Relaxed structures: Pm-3m TmMg(100) on Fddd TiSi2(111)

8 cells of TmMg(100) on 5 of TiSi2(111), with [001] along [2-1-1]; the film is strained by +2.3% and −1.5% in the plane and −0.3% along its normal. The learned potential PET-MAD placed the film on the substrate, for up to three pairs of terminations. DFT then relaxed up to 6 Å on each side of the interface, with the rest of the substrate held and the rest of the film rigid, and the same atoms of each slab alone.

The interface (32 Mg, 80 Si, 40 Ti and 32 Tm atoms), relaxed in r2SCAN+rVV10:
184
Lattice="5.956 4.729 0 -11.8704 9.4581 0 0 0 43.2" pbc="T T F"
Si -1.162 3.969 7.064
Si 3.594 3.969 7.064
Si -9.476 8.698 7.064
Si -4.719 8.698 7.064
Si 0.037 8.698 7.064
Si 0.135 2.034 7.643
Si -8.179 6.763 7.643
Si -3.422 6.763 7.643
Si 1.334 6.763 7.643
Si -6.979 11.492 7.643
Ti -3.495 4.309 7.987
Ti 1.262 4.31 7.987
Ti -7.052 9.039 7.987
Ti -2.296 9.039 7.987
Ti -5.852 13.768 7.987
Ti -5.877 6.267 8.787
Ti -1.121 6.267 8.787
Ti 3.636 6.267 8.787
Ti -9.434 10.996 8.787
Ti -4.678 10.996 8.787
Si -1.075 3.755 9.399
Si 3.681 3.755 9.399
Si -9.389 8.484 9.399
Si -4.632 8.484 9.399
Si 0.124 8.484 9.399
Si 0.089 0.939 10.129
Si -3.468 5.668 10.129
Si 1.288 5.668 10.129
Si -7.025 10.397 10.129
Si -2.269 10.397 10.129
Si -3.538 3.168 10.401
Si 1.218 3.168 10.401
Si -7.095 7.897 10.401
Si -2.339 7.897 10.401
Si -5.896 12.626 10.401
Si -5.939 5.143 11.375
Si -1.183 5.144 11.375
Si 3.573 5.144 11.375
Si -9.496 9.873 11.375
Si -4.74 9.873 11.375
Ti -1.125 2.582 11.685
Ti -4.682 7.311 11.685
Ti 0.074 7.311 11.685
Ti -8.239 12.04 11.685
Ti -3.483 12.04 11.685
Ti -3.515 4.511 12.592
Ti 1.241 4.511 12.592
Ti -7.072 9.24 12.592
Ti -2.316 9.24 12.592
Ti -5.873 13.969 12.592
Si 1.262 1.989 12.916
Si -7.052 6.718 12.916
Si -2.295 6.718 12.916
Si 2.461 6.718 12.916
Si -5.852 11.447 12.916
Si -1.116 3.903 13.845
Si 3.64 3.903 13.845
Si -9.43 8.632 13.845
Si -4.673 8.632 13.845
Si 0.083 8.632 13.845
Si -1.179 1.402 14.126
Si -4.736 6.131 14.126
Si 0.021 6.131 14.126
Si -8.293 10.86 14.126
Si -3.536 10.86 14.126
Si -3.557 3.315 15.055
Si 1.2 3.315 15.055
Si -7.114 8.044 15.055
Si -2.357 8.044 15.055
Si -5.914 12.773 15.055
Ti -2.337 5.522 15.379
Ti 2.42 5.522 15.379
Ti -10.65 10.251 15.379
Ti -5.894 10.251 15.379
Ti -1.137 10.251 15.379
Ti -1.173 2.7 16.294
Ti -4.721 7.448 16.315
Ti 0.03 7.437 16.302
Ti -8.283 12.163 16.31
Ti -3.509 12.162 16.327
Si -4.679 4.911 16.608
Si 0.057 4.897 16.612
Si 4.831 4.905 16.659
Si -8.255 9.66 16.689
Si -3.492 9.662 16.696
Si -5.832 11.612 17.529
Si 1.236 2.12 17.553
Si 2.437 6.814 17.57
Si -7.046 6.886 17.585
Si -2.322 6.857 17.599
Si -2.372 4.309 17.838
Si 2.395 4.298 17.85
Si -10.657 9.052 17.843
Si -5.933 9.079 17.826
Si -1.18 9.061 17.833
Si -1.287 1.565 18.727
Si -4.711 6.236 18.699
Si 0.029 6.202 18.674
Si -8.389 11.037 18.895
Si -3.508 10.99 18.964
Ti 1.236 8.432 19.12
Ti 0.023 3.736 19.189
Ti -8.283 8.52 19.225
Ti -7.075 13.233 19.166
Ti -3.487 8.421 19.417
Ti 1.073 0.969 19.896
Ti -6.942 5.648 19.932
Ti -5.949 10.556 19.863
Ti -2.322 5.506 19.973
Ti 2.397 5.532 19.971
Si -1.064 7.795 20.247
Si -6.037 8.081 20.321
Si -4.625 12.616 20.529
Si 2.374 3.023 20.648
Si -2.471 3.074 20.716
Si -1.039 1.023 21.243
Si 0.139 5.946 21.267
Si -4.641 6.473 21.301
Si -7.363 9.655 21.662
Si -2.071 9.187 21.84
Tm 0.859 8.65 22.308
Tm -6.947 12.476 22.275
Tm -0.041 3.423 22.391
Tm -7.537 7.055 22.636
Tm -4.671 9.414 22.571
Tm -9.923 9.889 22.615
Tm -2.266 6.547 22.736
Tm 2.672 5.787 22.88
Mg -0.583 0.796 24.504
Mg -2.686 3.772 24.538
Mg -4.954 6.631 24.465
Mg -1.938 9.111 24.539
Mg -7.253 9.758 24.477
Mg -4.313 12.023 24.541
Mg 2.443 3.07 24.564
Mg 0.153 6.084 24.594
Tm 0.625 8.755 26.349
Tm -0.143 3.418 26.368
Tm 2.807 5.802 26.432
Tm -2.397 6.416 26.437
Tm -7.579 7.032 26.366
Tm -4.629 9.34 26.353
Tm -9.832 9.929 26.403
Tm -6.841 12.331 26.388
Mg -0.543 0.784 28.229
Mg 2.435 3.149 28.229
Mg -2.766 3.74 28.229
Mg 0.212 6.104 28.229
Mg -4.989 6.695 28.229
Mg -2.011 9.06 28.229
Mg -7.212 9.651 28.229
Mg -4.234 12.015 28.229
Tm -0.165 3.444 30.091
Tm 2.813 5.809 30.091
Tm -2.388 6.4 30.091
Tm -7.589 6.991 30.091
Tm 0.59 8.764 30.091
Tm -4.611 9.355 30.091
Tm -9.813 9.947 30.091
Tm -6.835 12.311 30.091
Mg -0.54 0.784 31.992
Mg 2.438 3.148 31.992
Mg -2.763 3.74 31.992
Mg 0.215 6.104 31.992
Mg -4.986 6.695 31.992
Mg -2.008 9.06 31.992
Mg -7.21 9.651 31.992
Mg -4.232 12.015 31.992
Tm -0.164 3.443 33.934
Tm 2.814 5.807 33.934
Tm -2.387 6.398 33.934
Tm -7.588 6.989 33.934
Tm 0.591 8.763 33.934
Tm -4.61 9.354 33.934
Tm -9.812 9.945 33.934
Tm -6.833 12.309 33.934
Mg -0.539 0.782 35.92
Mg 2.439 3.147 35.92
Mg -2.762 3.738 35.92
Mg 0.216 6.102 35.92
Mg -4.985 6.694 35.92
Mg -2.007 9.058 35.92
Mg -7.209 9.649 35.92
Mg -4.231 12.014 35.92

The strained slab of Pm-3m TmMg(100) alone (32 Mg and 32 Tm atoms), relaxed in r2SCAN+rVV10:
64
Lattice="5.956 4.729 0 -11.8704 9.4581 0 0 0 26.88" pbc="T T F"
Tm -0.144 3.462 6.939
Tm 2.834 5.827 6.939
Tm -2.367 6.418 6.939
Tm -7.568 7.009 6.939
Tm 0.611 8.782 6.939
Tm -4.59 9.373 6.939
Tm -9.791 9.965 6.939
Tm -6.813 12.329 6.939
Mg -0.521 0.802 8.722
Mg 2.457 3.167 8.722
Mg -2.744 3.758 8.722
Mg 0.234 6.122 8.722
Mg -4.967 6.713 8.722
Mg -1.989 9.078 8.722
Mg -7.19 9.669 8.722
Mg -4.212 12.033 8.722
Tm -0.144 3.462 10.58
Tm 2.834 5.827 10.58
Tm -2.367 6.418 10.58
Tm -7.568 7.009 10.58
Tm 0.611 8.782 10.58
Tm -4.59 9.373 10.58
Tm -9.791 9.964 10.58
Tm -6.813 12.329 10.58
Mg -0.521 0.802 12.461
Mg 2.457 3.167 12.461
Mg -2.744 3.758 12.461
Mg 0.234 6.122 12.461
Mg -4.967 6.713 12.461
Mg -1.989 9.078 12.461
Mg -7.191 9.669 12.461
Mg -4.213 12.033 12.461
Tm -0.144 3.462 14.323
Tm 2.834 5.827 14.323
Tm -2.367 6.418 14.323
Tm -7.568 7.009 14.323
Tm 0.611 8.782 14.323
Tm -4.59 9.373 14.323
Tm -9.791 9.964 14.323
Tm -6.813 12.329 14.323
Mg -0.519 0.802 16.224
Mg 2.459 3.166 16.224
Mg -2.742 3.758 16.224
Mg 0.236 6.122 16.224
Mg -4.965 6.713 16.224
Mg -1.987 9.078 16.224
Mg -7.188 9.669 16.224
Mg -4.21 12.033 16.224
Tm -0.143 3.461 18.167
Tm 2.835 5.825 18.167
Tm -2.366 6.416 18.167
Tm -7.567 7.007 18.167
Tm 0.612 8.781 18.167
Tm -4.589 9.372 18.167
Tm -9.79 9.963 18.167
Tm -6.812 12.328 18.167
Mg -0.518 0.8 20.152
Mg 2.46 3.165 20.152
Mg -2.741 3.756 20.152
Mg 0.237 6.12 20.152
Mg -4.964 6.712 20.152
Mg -1.986 9.076 20.152
Mg -7.187 9.667 20.152
Mg -4.209 12.032 20.152

The interface (32 Mg, 80 Si, 40 Ti and 32 Tm atoms), relaxed in r2SCAN+rVV10:
184
Lattice="5.956 4.729 0 -11.8704 9.4581 0 0 0 43.2" pbc="T T F"
Si -1.162 3.969 7.387
Si 3.594 3.969 7.387
Si -9.476 8.698 7.387
Si -4.719 8.698 7.387
Si 0.037 8.698 7.387
Si 0.135 2.034 7.965
Si -8.179 6.763 7.965
Si -3.422 6.763 7.965
Si 1.334 6.763 7.965
Si -6.979 11.492 7.965
Ti -3.495 4.309 8.31
Ti 1.262 4.31 8.31
Ti -7.052 9.039 8.31
Ti -2.296 9.039 8.31
Ti -5.852 13.768 8.31
Ti -5.877 6.267 9.11
Ti -1.121 6.267 9.11
Ti 3.636 6.267 9.11
Ti -9.434 10.996 9.11
Ti -4.678 10.996 9.11
Si -1.075 3.755 9.721
Si 3.681 3.755 9.721
Si -9.389 8.484 9.721
Si -4.632 8.484 9.721
Si 0.124 8.484 9.721
Si 0.089 0.939 10.452
Si -3.468 5.668 10.452
Si 1.288 5.668 10.452
Si -7.025 10.397 10.452
Si -2.269 10.397 10.452
Si -3.538 3.168 10.724
Si 1.218 3.168 10.724
Si -7.095 7.897 10.724
Si -2.339 7.897 10.724
Si -5.896 12.626 10.724
Si -5.939 5.143 11.698
Si -1.183 5.144 11.698
Si 3.573 5.144 11.698
Si -9.496 9.873 11.698
Si -4.74 9.873 11.698
Ti -1.125 2.582 12.008
Ti -4.682 7.311 12.008
Ti 0.074 7.311 12.008
Ti -8.239 12.04 12.008
Ti -3.483 12.04 12.008
Ti -3.515 4.511 12.914
Ti 1.241 4.511 12.914
Ti -7.072 9.24 12.914
Ti -2.316 9.24 12.914
Ti -5.873 13.969 12.914
Si 1.262 1.989 13.239
Si -7.052 6.718 13.239
Si -2.295 6.718 13.239
Si 2.461 6.718 13.239
Si -5.852 11.447 13.239
Si -1.116 3.903 14.168
Si 3.64 3.903 14.168
Si -9.43 8.632 14.168
Si -4.673 8.632 14.168
Si 0.083 8.632 14.168
Si -1.179 1.402 14.448
Si -4.736 6.131 14.448
Si 0.021 6.131 14.448
Si -8.293 10.86 14.448
Si -3.536 10.86 14.448
Si -3.557 3.315 15.377
Si 1.2 3.315 15.377
Si -7.114 8.044 15.377
Si -2.357 8.044 15.377
Si -5.914 12.773 15.377
Ti -2.337 5.522 15.702
Ti 2.42 5.522 15.702
Ti -10.65 10.251 15.702
Ti -5.894 10.251 15.702
Ti -1.137 10.251 15.702
Ti -1.169 2.7 16.621
Ti -4.723 7.449 16.622
Ti 0.029 7.444 16.617
Ti -8.28 12.161 16.636
Ti -3.518 12.173 16.644
Si -4.703 4.917 16.909
Si 0.054 4.915 16.928
Si 4.811 4.913 16.969
Si -8.246 9.642 16.97
Si -3.482 9.644 16.969
Si 1.207 2.11 17.893
Si 2.423 6.837 17.877
Si -7.055 6.864 17.918
Si -2.301 6.853 17.896
Si -5.863 11.584 17.913
Si -2.392 4.304 18.116
Si 2.357 4.306 18.132
Si -5.935 9.103 18.142
Si -10.704 9.066 18.184
Si -1.185 9.065 18.153
Si -4.679 6.221 18.986
Si -0.001 6.238 19.022
Si -1.229 1.497 19.105
Si -8.363 10.995 19.063
Si -3.495 10.98 19.088
Ti -0.044 3.743 19.437
Ti 1.181 8.47 19.426
Ti -8.302 8.515 19.542
Ti -7.119 13.164 19.509
Ti -3.512 8.462 19.59
Ti 2.326 5.557 20.248
Ti -2.328 5.487 20.259
Ti -1.032 10.268 20.337
Ti 1.122 0.914 20.352
Si -5.946 7.854 20.389
Ti -5.854 10.349 20.37
Si -2.517 3.023 20.622
Si -1.177 7.777 20.645
Si 2.286 3.105 20.673
Si -4.633 12.545 20.672
Si 0.054 5.725 21.516
Si -4.603 6.121 21.486
Si -8.162 10.575 21.54
Si 4.725 5.334 21.558
Si -3.281 10.466 21.58
Mg -0.392 3.182 22.376
Mg 0.809 8.405 22.445
Mg -7.496 7.452 22.533
Mg -6.499 12.366 22.519
Mg -4.798 8.789 22.71
Mg -2.349 6.517 22.835
Mg 2.716 6.158 22.91
Mg -9.969 9.431 22.91
Tm 2.509 3.04 23.785
Tm -1.896 9.226 24.124
Tm -4.171 11.573 24.335
Tm -0.614 0.765 24.405
Tm -7.233 9.773 24.434
Tm 0.173 5.934 24.465
Tm -5.011 6.405 24.457
Tm -2.691 3.816 24.649
Mg -9.849 9.848 26.144
Mg -0.003 3.314 26.219
Mg 2.784 5.655 26.186
Mg -2.362 6.522 26.211
Mg -7.569 6.974 26.225
Mg -4.577 9.127 26.201
Mg -6.842 12.319 26.183
Mg 0.522 8.596 26.272
Tm -0.527 0.701 28.074
Tm 2.451 3.066 28.074
Tm -2.75 3.657 28.074
Tm 0.228 6.022 28.074
Tm -4.973 6.613 28.074
Tm -1.995 8.977 28.074
Tm -7.196 9.568 28.074
Tm -4.218 11.933 28.074
Mg -0.15 3.361 29.936
Mg 2.828 5.726 29.936
Mg -2.373 6.317 29.936
Mg -7.574 6.908 29.936
Mg 0.605 8.682 29.936
Mg -4.596 9.273 29.936
Mg -9.797 9.864 29.936
Mg -6.819 12.228 29.936
Tm -0.53 0.701 31.872
Tm 2.448 3.066 31.872
Tm -2.753 3.657 31.872
Tm 0.225 6.021 31.872
Tm -4.977 6.613 31.872
Tm -1.999 8.977 31.872
Tm -7.2 9.568 31.872
Tm -4.222 11.933 31.872
Mg -0.148 3.364 33.795
Mg 2.83 5.728 33.795
Mg -2.371 6.32 33.795
Mg -7.572 6.911 33.795
Mg 0.607 8.684 33.795
Mg -4.594 9.275 33.795
Mg -9.795 9.866 33.795
Mg -6.817 12.231 33.795
Tm -0.526 0.701 35.667
Tm 2.452 3.065 35.667
Tm -2.749 3.656 35.667
Tm 0.229 6.021 35.667
Tm -4.972 6.612 35.667
Tm -1.994 8.976 35.667
Tm -7.195 9.567 35.667
Tm -4.217 11.932 35.667

The strained slab of Pm-3m TmMg(100) alone (32 Mg and 32 Tm atoms), relaxed in r2SCAN+rVV10:
64
Lattice="5.956 4.729 0 -11.8704 9.4581 0 0 0 26.88" pbc="T T F"
Mg -0.227 3.343 6.861
Mg 2.753 5.709 6.861
Mg -2.45 6.303 6.861
Mg -7.649 6.893 6.861
Mg 0.527 8.665 6.86
Mg -4.674 9.254 6.861
Mg -9.874 9.85 6.861
Mg -6.898 12.213 6.861
Tm -0.604 0.685 8.83
Tm 2.373 3.05 8.831
Tm -2.828 3.641 8.829
Tm 0.151 6.006 8.829
Tm -5.051 6.596 8.83
Tm -2.073 8.962 8.829
Tm -7.274 9.552 8.83
Tm -4.296 11.916 8.829
Mg -0.228 3.346 10.716
Mg 2.751 5.711 10.716
Mg -2.45 6.301 10.716
Mg -7.652 6.893 10.716
Mg 0.528 8.665 10.716
Mg -4.673 9.257 10.716
Mg -9.874 9.848 10.716
Mg -6.896 12.212 10.716
Tm -0.605 0.685 12.561
Tm 2.373 3.05 12.561
Tm -2.828 3.641 12.561
Tm 0.15 6.006 12.561
Tm -5.051 6.597 12.561
Tm -2.073 8.961 12.561
Tm -7.274 9.553 12.561
Tm -4.296 11.917 12.561
Mg -0.227 3.346 14.423
Mg 2.751 5.71 14.423
Mg -2.451 6.301 14.423
Mg -7.652 6.892 14.423
Mg 0.527 8.666 14.423
Mg -4.674 9.257 14.423
Mg -9.875 9.848 14.423
Mg -6.897 12.213 14.423
Tm -0.608 0.685 16.359
Tm 2.37 3.05 16.359
Tm -2.831 3.641 16.359
Tm 0.147 6.006 16.359
Tm -5.054 6.597 16.359
Tm -2.076 8.961 16.359
Tm -7.277 9.552 16.359
Tm -4.299 11.917 16.359
Mg -0.226 3.348 18.283
Mg 2.752 5.713 18.283
Mg -2.449 6.304 18.283
Mg -7.65 6.895 18.283
Mg 0.529 8.668 18.283
Mg -4.672 9.259 18.283
Mg -9.873 9.851 18.283
Mg -6.895 12.215 18.283
Tm -0.604 0.685 20.154
Tm 2.374 3.049 20.154
Tm -2.827 3.64 20.154
Tm 0.151 6.005 20.154
Tm -5.05 6.596 20.154
Tm -2.072 8.96 20.154
Tm -7.273 9.552 20.154
Tm -4.295 11.916 20.154
